Relaxed structures: P42/mnm MnO2(100) on I4/mmm Ba2PbO4(001)

3 cells of MnO2(100) on 2 of Ba2PbO4(001), with [010] along [010]; the film is strained by +0.4% and −1.6% in the plane and +0.5% along its normal. The learned potential PET-MAD placed the film on the substrate, for up to three pairs of terminations. DFT then relaxed up to 6 Å on each side of the interface, with the rest of the substrate held and the rest of the film rigid, and the same atoms of each slab alone.

The interface (12 Ba, 30 Mn, 84 O and 6 Pb atoms), relaxed in r2SCAN+rVV10:
132
Lattice="4.3103 0 0 0 8.6206 0 0 0 56" pbc="T T F"
O 4.304 0.004 7.068
O 4.304 4.314 7.068
Ba 2.155 2.153 7.285
Ba 2.155 6.463 7.285
Pb 4.308 0.002 9.195
O 4.3 2.157 9.185
O 2.152 4.306 9.187
Pb 4.308 4.312 9.195
O 4.3 6.467 9.185
O 2.152 8.616 9.187
Ba 2.148 2.151 11.118
Ba 2.148 6.462 11.118
O 4.309 0.007 11.352
O 4.309 4.317 11.352
O 2.155 2.155 13.651
O 2.155 6.466 13.651
Ba 0 0 13.895
Ba 0 4.31 13.895
O 2.155 0 15.812
O 0 2.155 15.812
Pb 2.155 2.155 15.812
O 2.155 4.31 15.812
O 0 6.466 15.812
Pb 2.155 6.466 15.812
Ba 0 0 17.729
Ba 0 4.31 17.729
O 2.155 2.155 17.973
O 2.155 6.466 17.973
O 0.039 0.045 20.29
O 0.049 4.261 20.298
Ba 2.182 6.46 20.547
Ba 2.18 2.156 20.558
Pb 0.036 0.001 22.437
O 2.192 4.313 22.444
O 0.045 6.459 22.36
O 2.189 8.611 22.416
O 0.044 2.156 22.515
Pb 0.038 4.302 22.452
Ba 2.258 6.47 24.445
O 4.286 8.586 24.529
Ba 2.256 2.1 24.57
O 4.266 4.37 24.554
O 1.824 3.321 27.005
O 1.832 6.325 27.015
O 1.867 0.552 27.057
Mn 1.18 4.829 27.956
Mn 1.254 7.723 28.035
Mn 1.261 1.963 28.063
O 0.225 6.289 28.741
O 0.237 0.524 28.773
O 0.225 3.39 28.758
O 2.453 1.96 29.387
O 2.479 4.835 29.369
O 2.447 7.716 29.368
Mn 3.371 0.524 30.207
Mn 3.362 3.421 30.192
Mn 3.359 6.255 30.181
O 4.229 1.963 31.023
O 4.237 4.841 31.018
O 4.226 7.707 31.018
O 2.067 0.526 31.568
O 2.067 3.403 31.566
O 2.067 6.273 31.562
Mn 1.212 1.967 32.403
Mn 1.212 4.84 32.403
Mn 1.212 7.714 32.403
O 0.389 0.522 33.282
O 0.389 3.396 33.282
O 0.389 6.269 33.282
O 2.544 1.958 33.727
O 2.544 4.832 33.727
O 2.544 7.705 33.727
Mn 3.367 0.53 34.604
Mn 3.367 3.403 34.604
Mn 3.367 6.277 34.604
O 4.19 1.976 35.483
O 4.19 4.849 35.483
O 4.19 7.723 35.483
O 2.035 0.54 35.928
O 2.035 3.414 35.928
O 2.035 6.287 35.928
Mn 1.212 1.967 36.806
Mn 1.212 4.84 36.806
Mn 1.212 7.714 36.806
O 0.389 0.522 37.684
O 0.389 3.396 37.684
O 0.389 6.269 37.684
O 2.544 1.958 38.129
O 2.544 4.832 38.129
O 2.544 7.705 38.129
Mn 3.367 0.53 39.007
Mn 3.367 3.403 39.007
Mn 3.367 6.277 39.007
O 4.19 1.976 39.885
O 4.19 4.849 39.885
O 4.19 7.723 39.885
O 2.035 0.54 40.33
O 2.035 3.414 40.33
O 2.035 6.287 40.33
Mn 1.212 1.967 41.208
Mn 1.212 4.84 41.208
Mn 1.212 7.714 41.208
O 0.389 0.522 42.087
O 0.389 3.396 42.087
O 0.389 6.269 42.087
O 2.544 1.958 42.531
O 2.544 4.832 42.531
O 2.544 7.705 42.531
Mn 3.367 0.53 43.409
Mn 3.367 3.403 43.409
Mn 3.367 6.277 43.409
O 4.212 1.966 44.265
O 4.212 4.839 44.265
O 4.212 7.713 44.265
O 2.06 0.528 44.787
O 2.06 3.401 44.787
O 2.06 6.275 44.787
Mn 1.204 1.964 45.631
Mn 1.204 4.838 45.631
Mn 1.204 7.711 45.631
O 0.285 0.528 46.439
O 0.285 3.401 46.439
O 0.285 6.275 46.439
O 2.365 1.966 47.085
O 2.365 4.839 47.085
O 2.365 7.713 47.085
Mn 3.439 0.528 47.856
Mn 3.439 3.401 47.856
Mn 3.439 6.275 47.856
O 3.967 1.965 48.827
O 3.967 4.838 48.827
O 3.967 7.712 48.827

The strained slab of P42/mnm MnO2(100) alone (30 Mn and 60 O atoms), relaxed in r2SCAN+rVV10:
90
Lattice="4.3103 0 0 0 8.6206 0 0 0 35.84" pbc="T T F"
O 1.911 0.524 7.111
O 1.911 3.398 7.111
O 1.911 6.271 7.111
Mn 1.298 1.961 8.036
Mn 1.298 4.835 8.036
Mn 1.298 7.708 8.036
O 0.264 0.524 8.779
O 0.264 3.398 8.779
O 0.264 6.271 8.779
O 2.48 1.961 9.387
O 2.48 4.835 9.387
O 2.48 7.708 9.387
Mn 3.401 0.524 10.196
Mn 3.401 3.398 10.196
Mn 3.401 6.271 10.196
O 4.258 1.961 11.03
O 4.258 4.835 11.03
O 4.258 7.708 11.03
O 2.096 0.524 11.577
O 2.096 3.398 11.577
O 2.096 6.271 11.577
Mn 1.246 1.964 12.417
Mn 1.246 4.837 12.417
Mn 1.246 7.711 12.417
O 0.423 0.519 13.296
O 0.423 3.393 13.296
O 0.423 6.266 13.296
O 2.578 1.955 13.74
O 2.578 4.829 13.74
O 2.578 7.702 13.74
Mn 3.401 0.527 14.618
Mn 3.401 3.4 14.618
Mn 3.401 6.274 14.618
O 4.224 1.973 15.497
O 4.224 4.846 15.497
O 4.224 7.72 15.497
O 2.069 0.537 15.941
O 2.069 3.411 15.941
O 2.069 6.284 15.941
Mn 1.246 1.964 16.819
Mn 1.246 4.837 16.819
Mn 1.246 7.711 16.819
O 0.423 0.519 17.698
O 0.423 3.393 17.698
O 0.423 6.266 17.698
O 2.578 1.955 18.143
O 2.578 4.829 18.143
O 2.578 7.702 18.143
Mn 3.401 0.527 19.02
Mn 3.401 3.4 19.02
Mn 3.401 6.274 19.02
O 4.224 1.973 19.899
O 4.224 4.846 19.899
O 4.224 7.72 19.899
O 2.069 0.537 20.344
O 2.069 3.411 20.344
O 2.069 6.284 20.344
Mn 1.246 1.964 21.222
Mn 1.246 4.837 21.222
Mn 1.246 7.711 21.222
O 0.423 0.519 22.1
O 0.423 3.393 22.1
O 0.423 6.266 22.1
O 2.578 1.955 22.545
O 2.578 4.829 22.545
O 2.578 7.702 22.545
Mn 3.401 0.527 23.423
Mn 3.401 3.4 23.423
Mn 3.401 6.274 23.423
O 4.246 1.963 24.278
O 4.246 4.836 24.278
O 4.246 7.71 24.278
O 2.094 0.525 24.8
O 2.094 3.398 24.8
O 2.094 6.272 24.8
Mn 1.238 1.961 25.645
Mn 1.238 4.835 25.645
Mn 1.238 7.708 25.645
O 0.318 0.525 26.453
O 0.318 3.398 26.453
O 0.318 6.272 26.453
O 2.399 1.963 27.099
O 2.399 4.836 27.099
O 2.399 7.71 27.099
Mn 3.473 0.525 27.87
Mn 3.473 3.399 27.87
Mn 3.473 6.272 27.87
O 4.001 1.962 28.841
O 4.001 4.836 28.841
O 4.001 7.709 28.841
